Relaxed crystal structures

In3Te2Se2 (R-3m), relaxed in r2SCAN+rVV10:
{"group": "R-3m", "cell": {"a": 4.149, "c": 39.679}, "sites": [["In", "3a", 0, 0, 0], ["In", "6c", 0, 0, 0.4204], ["Se", "6c", 0, 0, 0.2935], ["Te", "6c", 0, 0, 0.1251]]}

Pd5InSe (P4/mmm), relaxed in r2SCAN+rVV10:
{"group": "P4/mmm", "cell": {"a": 4.029, "c": 7.03}, "sites": [["Pd", "1a", 0, 0, 0], ["Pd", "4i", 0, 0.5, 0.2793], ["In", "1c", 0.5, 0.5, 0], ["Se", "1b", 0, 0, 0.5]]}

In3Se2 (R-3m), relaxed in r2SCAN+rVV10:
{"group": "R-3m", "cell": {"a": 3.98, "c": 29.858}, "sites": [["In", "3a", 0, 0, 0], ["In", "6c", 0, 0, 0.4073], ["Se", "6c", 0, 0, 0.2143]]}
